Relaxed structures: Fm-3m Li2S(110) on P63mc GaN(11-20)

4 cells of Li2S(110) on 3 of GaN(11-20), with [001] along [1-100]; the film is strained by −2.6% and −2.9% in the plane and +1.2% along its normal. The learned potential PET-MAD placed the film on the substrate, for up to three pairs of terminations. DFT then relaxed up to 6 Å on each side of the interface, with the rest of the substrate held and the rest of the film rigid, and the same atoms of each slab alone.

The interface (72 Ga, 72 Li, 72 N and 36 S atoms), relaxed in r2SCAN+rVV10:
252
Lattice="0 5.512 0 -15.5482 0 0 0 0 50.4" pbc="T T F"
N -12.298 0.934 7.399
N -7.115 0.934 7.399
N -1.933 0.934 7.399
N -14.89 4.575 7.4
N -9.708 4.575 7.4
N -4.525 4.575 7.4
Ga -10.491 0.725 7.628
Ga -5.309 0.725 7.628
Ga -0.126 0.725 7.628
Ga -13.083 4.783 7.626
Ga -7.901 4.783 7.626
Ga -2.718 4.783 7.626
Ga -12.957 1.857 8.948
Ga -7.774 1.857 8.948
Ga -2.591 1.857 8.948
Ga -10.367 3.653 8.947
Ga -5.184 3.653 8.947
Ga -0.002 3.653 8.947
N -14.906 1.835 8.987
N -9.723 1.835 8.987
N -4.54 1.835 8.987
N -12.315 3.675 8.986
N -7.133 3.675 8.986
N -1.95 3.675 8.986
N -12.325 0.927 10.576
Ga -10.371 0.911 10.604
N -7.143 0.927 10.576
Ga -5.188 0.911 10.604
N -1.96 0.927 10.576
Ga -0.005 0.911 10.604
N -14.917 4.583 10.576
Ga -12.962 4.6 10.603
N -9.734 4.583 10.576
Ga -7.779 4.6 10.603
N -4.551 4.583 10.576
Ga -2.597 4.6 10.603
N -14.909 1.837 12.171
Ga -12.957 1.837 12.171
N -9.727 1.837 12.171
Ga -7.774 1.837 12.171
N -4.544 1.837 12.171
Ga -2.592 1.837 12.171
N -12.318 3.675 12.171
Ga -10.366 3.675 12.171
N -7.135 3.675 12.171
Ga -5.183 3.675 12.171
N -1.953 3.675 12.171
Ga 0 3.675 12.171
N -12.318 0.919 13.762
Ga -10.366 0.919 13.762
N -7.135 0.919 13.762
Ga -5.183 0.919 13.762
N -1.953 0.919 13.762
Ga 0 0.919 13.762
N -14.909 4.593 13.762
Ga -12.957 4.593 13.762
N -9.727 4.593 13.762
Ga -7.774 4.593 13.762
N -4.544 4.593 13.762
Ga -2.592 4.593 13.762
N -14.909 1.837 15.353
Ga -12.957 1.837 15.353
N -9.727 1.837 15.353
Ga -7.774 1.837 15.353
N -4.544 1.837 15.353
Ga -2.592 1.837 15.353
N -12.318 3.675 15.353
Ga -10.366 3.675 15.353
N -7.135 3.675 15.353
Ga -5.183 3.675 15.353
N -1.953 3.675 15.353
Ga 0 3.675 15.353
N -12.318 0.919 16.944
Ga -10.366 0.919 16.944
N -7.135 0.919 16.944
Ga -5.183 0.919 16.944
N -1.953 0.919 16.944
Ga 0 0.919 16.944
N -14.909 4.593 16.944
Ga -12.957 4.593 16.944
N -9.727 4.593 16.944
Ga -7.774 4.593 16.944
N -4.544 4.593 16.944
Ga -2.592 4.593 16.944
N -14.909 1.837 18.535
Ga -12.957 1.837 18.535
N -9.727 1.837 18.535
Ga -7.774 1.837 18.535
N -4.544 1.837 18.535
Ga -2.592 1.837 18.535
N -12.318 3.675 18.535
Ga -10.366 3.675 18.535
N -7.135 3.675 18.535
Ga -5.183 3.675 18.535
N -1.953 3.675 18.535
Ga 0 3.675 18.535
Ga -15.538 0.929 20.14
N -12.32 0.915 20.119
Ga -10.37 0.924 20.112
N -7.135 0.911 20.13
Ga -5.187 0.92 20.125
N -1.943 0.904 20.102
N -14.909 4.601 20.129
Ga -12.961 4.592 20.125
N -9.718 4.609 20.102
Ga -7.764 4.584 20.14
N -4.546 4.598 20.12
Ga -2.596 4.589 20.112
Ga -12.965 1.835 21.705
Ga -7.777 1.816 21.724
N -4.542 1.842 21.711
Ga -2.587 1.83 21.653
N -14.913 1.859 21.731
N -9.727 1.853 21.68
N -12.316 3.671 21.711
Ga -10.361 3.683 21.653
N -7.139 3.655 21.731
Ga -5.191 3.678 21.705
N -1.953 3.661 21.68
Ga -0.003 3.697 21.724
N -1.913 0.862 23.246
N -9.687 4.651 23.246
N -12.306 0.871 23.27
Ga -10.367 0.938 23.281
N -7.154 0.863 23.331
Ga -5.221 0.94 23.322
Ga -12.995 4.574 23.322
N -4.532 4.643 23.269
Ga -2.593 4.576 23.281
N -14.928 4.651 23.33
Ga -15.508 0.986 23.399
Ga -7.734 4.528 23.399
Ga -2.76 1.93 24.522
Ga -10.534 3.584 24.522
Ga -12.923 1.826 24.814
Ga -7.878 1.856 24.837
N -9.748 1.955 24.777
N -1.974 3.558 24.777
Ga -5.149 3.688 24.814
Ga -0.104 3.658 24.837
N -4.561 1.883 24.876
N -14.815 1.958 24.921
N -12.336 3.631 24.876
N -7.041 3.556 24.921
Li -5.628 1.329 26.49
Li -13.402 4.185 26.489
Li -10.096 1.746 26.681
Li -2.321 3.767 26.68
S -12.145 0.592 26.837
Li -14.51 1.422 26.805
Li -6.735 4.091 26.806
S -4.371 4.922 26.836
S -8.081 0.436 26.897
S -0.307 5.077 26.896
Li -2.381 0.72 27.163
Li -10.155 4.794 27.165
S -2.38 2.451 28.822
S -10.154 3.062 28.822
Li -4.46 1.171 28.921
Li -12.074 1.607 28.913
Li -8.232 1.567 28.915
S -6.274 2.748 28.927
S -14.048 2.766 28.927
Li -4.3 3.906 28.913
Li -0.458 3.947 28.915
Li -12.234 4.343 28.92
Li -0.334 1.195 28.964
Li -8.108 4.319 28.964
S -12.094 0.075 30.934
Li -2.387 1.296 30.939
Li -14.049 1.405 30.936
Li -6.262 1.4 30.938
Li -10.156 1.493 30.915
Li -2.381 4.02 30.915
Li -14.036 4.113 30.938
Li -6.275 4.109 30.936
Li -10.161 4.217 30.939
S -4.32 5.438 30.934
S -8.221 0.071 30.951
S -0.447 5.442 30.951
Li -12.101 1.363 32.971
Li -8.214 1.363 32.971
Li -4.327 1.363 32.971
Li -0.44 1.363 32.971
S -14.044 2.757 32.971
S -10.157 2.757 32.971
S -6.27 2.757 32.971
S -2.383 2.757 32.971
Li -12.1 4.15 32.971
Li -8.213 4.15 32.971
Li -4.326 4.15 32.971
Li -0.439 4.15 32.971
S -12.101 0.001 34.997
S -8.213 0.001 34.997
S -4.326 0.001 34.997
S -0.439 0.001 34.997
Li -14.044 1.394 34.997
Li -10.157 1.394 34.997
Li -6.27 1.394 34.997
Li -2.383 1.394 34.997
Li -14.044 4.119 34.997
Li -10.157 4.119 34.997
Li -6.27 4.119 34.997
Li -2.383 4.119 34.997
Li -12.101 1.363 37.023
Li -8.214 1.363 37.023
Li -4.327 1.363 37.023
Li -0.44 1.363 37.023
S -14.044 2.757 37.023
S -10.157 2.757 37.023
S -6.27 2.757 37.023
S -2.383 2.757 37.023
Li -12.1 4.15 37.023
Li -8.213 4.15 37.023
Li -4.326 4.15 37.023
Li -0.439 4.15 37.023
S -12.099 0.001 39.021
S -8.212 0.001 39.021
S -4.325 0.001 39.021
S -0.438 0.001 39.021
Li -14.044 1.394 39.036
Li -10.157 1.394 39.036
Li -6.27 1.394 39.036
Li -2.383 1.394 39.036
Li -14.043 4.121 39.037
Li -10.155 4.121 39.037
Li -6.269 4.121 39.037
Li -2.381 4.121 39.037
Li -12.1 4.169 41.049
Li -8.213 4.169 41.049
Li -4.326 4.169 41.049
Li -0.439 4.169 41.049
Li -12.1 1.346 41.05
Li -8.213 1.346 41.05
Li -4.326 1.346 41.05
Li -0.439 1.346 41.05
S -14.043 2.757 41.083
S -10.156 2.757 41.083
S -6.269 2.757 41.083
S -2.382 2.757 41.083
Li -14.042 1.261 42.984
Li -10.155 1.261 42.984
Li -6.268 1.261 42.984
Li -2.381 1.261 42.984
Li -14.042 4.251 42.99
Li -10.155 4.251 42.99
Li -6.268 4.251 42.99
Li -2.381 4.251 42.99
S -12.097 0.001 43.06
S -8.21 0.001 43.06
S -4.323 0.001 43.06
S -0.436 0.001 43.06

The strained slab of Fm-3m Li2S(110) alone (72 Li and 36 S atoms), relaxed in r2SCAN+rVV10:
108
Lattice="0 5.512 0 -15.5482 0 0 0 0 30.24" pbc="T T F"
S -12.094 0.002 7.058
S -8.206 0.001 7.058
S -4.32 0.002 7.058
S -0.431 0.002 7.059
Li -14.039 1.261 7.134
Li -10.152 1.261 7.134
Li -6.264 1.258 7.141
Li -2.378 1.262 7.131
Li -6.265 4.25 7.125
Li -14.039 4.251 7.13
Li -10.151 4.252 7.131
Li -2.377 4.253 7.134
S -14.041 2.758 9.034
S -10.153 2.758 9.035
S -6.266 2.758 9.035
S -2.379 2.758 9.034
Li -12.096 1.349 9.067
Li -8.209 1.349 9.065
Li -4.319 1.35 9.069
Li -0.435 1.348 9.066
Li -12.097 4.167 9.066
Li -8.21 4.167 9.068
Li -4.325 4.167 9.065
Li -0.435 4.167 9.066
S -12.097 0.001 11.096
S -8.209 0.001 11.095
S -4.322 0.001 11.096
S -0.436 0.001 11.096
Li -14.04 1.394 11.079
Li -10.154 1.393 11.082
Li -6.268 1.393 11.082
Li -2.38 1.393 11.08
Li -14.041 4.12 11.082
Li -10.153 4.12 11.079
Li -6.265 4.12 11.079
Li -2.379 4.12 11.08
Li -12.098 1.363 13.093
Li -8.211 1.363 13.093
Li -4.324 1.363 13.093
Li -0.437 1.363 13.093
S -14.041 2.757 13.093
S -10.154 2.757 13.093
S -6.267 2.757 13.093
S -2.38 2.757 13.093
Li -12.098 4.15 13.093
Li -8.21 4.15 13.093
Li -4.324 4.15 13.093
Li -0.436 4.15 13.093
S -12.098 0.001 15.119
S -8.211 0.001 15.119
S -4.324 0.001 15.119
S -0.437 0.001 15.119
Li -14.041 1.394 15.119
Li -10.154 1.394 15.119
Li -6.267 1.394 15.119
Li -2.38 1.394 15.119
Li -14.041 4.119 15.119
Li -10.154 4.119 15.119
Li -6.267 4.119 15.119
Li -2.38 4.119 15.119
Li -12.098 1.363 17.145
Li -8.211 1.363 17.145
Li -4.324 1.363 17.145
Li -0.437 1.363 17.145
S -14.041 2.757 17.145
S -10.154 2.757 17.145
S -6.267 2.757 17.145
S -2.38 2.757 17.145
Li -12.098 4.15 17.145
Li -8.21 4.15 17.145
Li -4.324 4.15 17.145
Li -0.436 4.15 17.145
S -12.097 0.001 19.143
S -8.21 0.001 19.143
S -4.322 0.001 19.143
S -0.435 0.001 19.143
Li -14.041 1.394 19.158
Li -10.154 1.394 19.158
Li -6.267 1.394 19.158
Li -2.38 1.394 19.158
Li -14.04 4.121 19.159
Li -10.153 4.121 19.159
Li -6.266 4.121 19.159
Li -2.379 4.121 19.159
Li -12.097 1.346 21.173
Li -8.21 1.346 21.173
Li -4.323 1.346 21.173
Li -0.436 1.346 21.173
S -14.041 2.757 21.206
S -10.153 2.757 21.206
S -6.266 2.757 21.206
S -2.379 2.757 21.206
Li -12.098 4.169 21.172
Li -8.211 4.169 21.172
Li -4.324 4.169 21.172
Li -0.436 4.169 21.172
Li -14.039 1.261 23.107
Li -10.152 1.261 23.107
Li -6.265 1.261 23.107
Li -2.378 1.261 23.107
Li -14.039 4.251 23.113
Li -10.152 4.251 23.113
Li -6.265 4.251 23.113
Li -2.378 4.251 23.113
S -12.094 0.001 23.182
S -8.207 0.001 23.182
S -4.32 0.001 23.182
S -0.433 0.001 23.182
